Relaxed structures: Ti6BP2

In Ti6BP2, every P atom was replaced by As or Sb. Each began in the structure of Ti6BP2, and the atoms and the lattice relaxed within its symmetry.

Ti6BP2 (P-62m), relaxed in rev-vdW-DF2 (VASP):
{"group": "P-62m", "cell": {"a": 6.556, "c": 3.352}, "sites": [["B", "1a", 0, 0, 0], ["P", "2d", "1/3", "2/3", 0.5], ["Ti", "3f", 0, 0.4049, 0], ["Ti", "3g", 0, 0.7587, 0.5]]}

Ti6BP2 (P-62m), relaxed in r2SCAN+rVV10 (our DFT code):
{"group": "P-62m", "cell": {"a": 6.554, "c": 3.358}, "sites": [["B", "1a", 0, 0, 0], ["P", "2d", "1/3", "2/3", 0.5], ["Ti", "3f", 0, 0.4052, 0], ["Ti", "3g", 0, 0.7589, 0.5]]}

Ti6BP2 (P-62m), relaxed in OFR2 (VASP):
{"group": "P-62m", "cell": {"a": 6.549, "c": 3.354}, "sites": [["B", "1a", 0, 0, 0], ["P", "2d", "1/3", "2/3", 0.5], ["Ti", "3f", 0, 0.4051, 0], ["Ti", "3g", 0, 0.7589, 0.5]]}

Ti6BP2 (P-62m), relaxed in HSE06 (our DFT code):
{"group": "P-62m", "cell": {"a": 6.53, "c": 3.353}, "sites": [["B", "1a", 0, 0, 0], ["P", "2d", "1/3", "2/3", 0.5], ["Ti", "3f", 0, 0.4055, 0], ["Ti", "3g", 0, 0.7592, 0.5]]}

Ti6BP2 (P-62m), relaxed in LDA (CP2K):
{"group": "P-62m", "cell": {"a": 6.469, "c": 3.3}, "sites": [["B", "1a", 0, 0, 0], ["P", "2d", "1/3", "2/3", 0.5], ["Ti", "3f", 0, 0.4052, 0], ["Ti", "3g", 0, 0.7586, 0.5]]}

Ti6BAs2 (P-62m), relaxed in PBEsol (our DFT code):
{"group": "P-62m", "cell": {"a": 6.654, "c": 3.381}, "sites": [["As", "2d", "1/3", "2/3", 0.5], ["B", "1a", 0, 0, 0], ["Ti", "3f", 0, 0.3973, 0], ["Ti", "3g", 0, 0.7642, 0.5]]}

Ti6BAs2 (P-62m), relaxed in r2SCAN+rVV10 (our DFT code):
{"group": "P-62m", "cell": {"a": 6.679, "c": 3.419}, "sites": [["As", "2d", "1/3", "2/3", 0.5], ["B", "1a", 0, 0, 0], ["Ti", "3f", 0, 0.3972, 0], ["Ti", "3g", 0, 0.7649, 0.5]]}

Ti6BAs2 (P-62m), relaxed in OFR2 (VASP):
{"group": "P-62m", "cell": {"a": 6.674, "c": 3.412}, "sites": [["As", "2d", "1/3", "2/3", 0.5], ["B", "1a", 0, 0, 0], ["Ti", "3f", 0, 0.3971, 0], ["Ti", "3g", 0, 0.7648, 0.5]]}

Ti6BAs2 (P-62m), relaxed in HSE06 (our DFT code):
{"group": "P-62m", "cell": {"a": 6.643, "c": 3.437}, "sites": [["As", "2d", "1/3", "2/3", 0.5], ["B", "1a", 0, 0, 0], ["Ti", "3f", 0, 0.3959, 0], ["Ti", "3g", 0, 0.7664, 0.5]]}

Ti6BAs2 (P-62m), relaxed in LDA (CP2K):
{"group": "P-62m", "cell": {"a": 6.596, "c": 3.355}, "sites": [["As", "2d", "1/3", "2/3", 0.5], ["B", "1a", 0, 0, 0], ["Ti", "3f", 0, 0.3969, 0], ["Ti", "3g", 0, 0.7643, 0.5]]}

Ti6BSb2 (P-62m), relaxed in rev-vdW-DF2 (VASP):
{"group": "P-62m", "cell": {"a": 7.006, "c": 3.504}, "sites": [["B", "1a", 0, 0, 0], ["Sb", "2d", "1/3", "2/3", 0.5], ["Ti", "3f", 0, 0.3735, 0], ["Ti", "3g", 0, 0.7765, 0.5]]}

Ti6BSb2 (P-62m), relaxed in r2SCAN+rVV10 (our DFT code):
{"group": "P-62m", "cell": {"a": 6.986, "c": 3.518}, "sites": [["B", "1a", 0, 0, 0], ["Sb", "2d", "1/3", "2/3", 0.5], ["Ti", "3f", 0, 0.3764, 0], ["Ti", "3g", 0, 0.7764, 0.5]]}

Ti6BSb2 (P-62m), relaxed in OFR2 (VASP):
{"group": "P-62m", "cell": {"a": 6.977, "c": 3.512}, "sites": [["B", "1a", 0, 0, 0], ["Sb", "2d", "1/3", "2/3", 0.5], ["Ti", "3f", 0, 0.3758, 0], ["Ti", "3g", 0, 0.7762, 0.5]]}

Ti6BSb2 (P-62m), relaxed in LDA (CP2K):
{"group": "P-62m", "cell": {"a": 6.91, "c": 3.45}, "sites": [["B", "1a", 0, 0, 0], ["Sb", "2d", "1/3", "2/3", 0.5], ["Ti", "3f", 0, 0.3729, 0], ["Ti", "3g", 0, 0.7763, 0.5]]}

Ti6BAs2 (P-62m), held on the lattice of Ti6BP2, relaxed in r2SCAN (our DFT code):
{"group": "P-62m", "cell": {"a": 6.566, "c": 3.367}, "sites": [["As", "2d", "1/3", "2/3", 0.5], ["B", "1a", 0, 0, 0], ["Ti", "3f", 0, 0.3979, 0], ["Ti", "3g", 0, 0.764, 0.5]]}

Ti6BAs2 (P-62m), held on the lattice of Ti6BP2, relaxed in PBEsol (our DFT code):
{"group": "P-62m", "cell": {"a": 6.523, "c": 3.326}, "sites": [["As", "2d", "1/3", "2/3", 0.5], ["B", "1a", 0, 0, 0], ["Ti", "3f", 0, 0.3981, 0], ["Ti", "3g", 0, 0.7631, 0.5]]}

Ti6BAs2 (P-62m), held on the lattice of Ti6BP2, relaxed in r2SCAN+rVV10 (our DFT code):
{"group": "P-62m", "cell": {"a": 6.554, "c": 3.358}, "sites": [["As", "2d", "1/3", "2/3", 0.5], ["B", "1a", 0, 0, 0], ["Ti", "3f", 0, 0.3982, 0], ["Ti", "3g", 0, 0.7637, 0.5]]}

Ti6BAs2 (P-62m), held on the lattice of Ti6BP2, relaxed in OFR2 (VASP):
{"group": "P-62m", "cell": {"a": 6.549, "c": 3.354}, "sites": [["As", "2d", "1/3", "2/3", 0.5], ["B", "1a", 0, 0, 0], ["Ti", "3f", 0, 0.398, 0], ["Ti", "3g", 0, 0.7637, 0.5]]}

Ti6BAs2 (P-62m), held on the lattice of Ti6BP2, relaxed in HSE06 (our DFT code):
{"group": "P-62m", "cell": {"a": 6.53, "c": 3.353}, "sites": [["As", "2d", "1/3", "2/3", 0.5], ["B", "1a", 0, 0, 0], ["Ti", "3f", 0, 0.398, 0], ["Ti", "3g", 0, 0.7644, 0.5]]}

Ti6BAs2 (P-62m), held on the lattice of Ti6BP2, relaxed in LDA (CP2K):
{"group": "P-62m", "cell": {"a": 6.469, "c": 3.3}, "sites": [["As", "2d", "1/3", "2/3", 0.5], ["B", "1a", 0, 0, 0], ["Ti", "3f", 0, 0.3977, 0], ["Ti", "3g", 0, 0.7632, 0.5]]}
